Relaxed structures: Ca3FeRuO8

In Ca3FeRuO8, every O atom was replaced by S or Se. Each began in the structure of Ca3FeRuO8, and the atoms and the lattice relaxed within its symmetry.

Ca3FeRuO8 (R3m), spin-polarized, unstable to distortion according to a learned potential, relaxed in r2SCAN (VASP):
{"group": "R3m", "cell": {"a": 5.532, "c": 19.338}, "sites": [["Ca", "3a", 0, 0, 0.0111], ["Ca", "3a", 0, 0, 0.195], ["Ca", "3a", 0, 0, 0.7981], ["Fe", "3a", 0, 0, 0.4018], ["O", "3a", 0, 0, 0.3098], ["O", "3a", 0, 0, 0.6837], ["O", "9b", 0.0099, 0.5049, 0.7703], ["O", "9b", 0.1771, 0.3543, 0.5657], ["Ru", "3a", 0, 0, 0.5926]]}

Ca3FeRuS8 (R3m), spin-polarized, unstable to distortion according to a learned potential, relaxed in PBEsol (Quantum ESPRESSO):
{"group": "R3m", "cell": {"a": 6.153, "c": 24.681}, "sites": [["Ca", "3a", 0, 0, 0.0089], ["Ca", "3a", 0, 0, 0.2063], ["Ca", "3a", 0, 0, 0.7903], ["Fe", "3a", 0, 0, 0.4015], ["Ru", "3a", 0, 0, 0.5956], ["S", "3a", 0, 0, 0.3153], ["S", "3a", 0, 0, 0.6832], ["S", "9b", 0.0224, 0.5112, 0.7734], ["S", "9b", 0.1832, 0.3663, 0.5596]]}

Ca3FeRuSe8 (R3m), spin-polarized, unstable to distortion according to a learned potential, relaxed in PBEsol (Quantum ESPRESSO):
{"group": "R3m", "cell": {"a": 6.436, "c": 26.101}, "sites": [["Ca", "3a", 0, 0, 0.0093], ["Ca", "3a", 0, 0, 0.207], ["Ca", "3a", 0, 0, 0.7901], ["Fe", "3a", 0, 0, 0.4001], ["Ru", "3a", 0, 0, 0.5967], ["Se", "3a", 0, 0, 0.314], ["Se", "3a", 0, 0, 0.6848], ["Se", "9b", 0.022, 0.511, 0.775], ["Se", "9b", 0.1823, 0.3646, 0.5577]]}
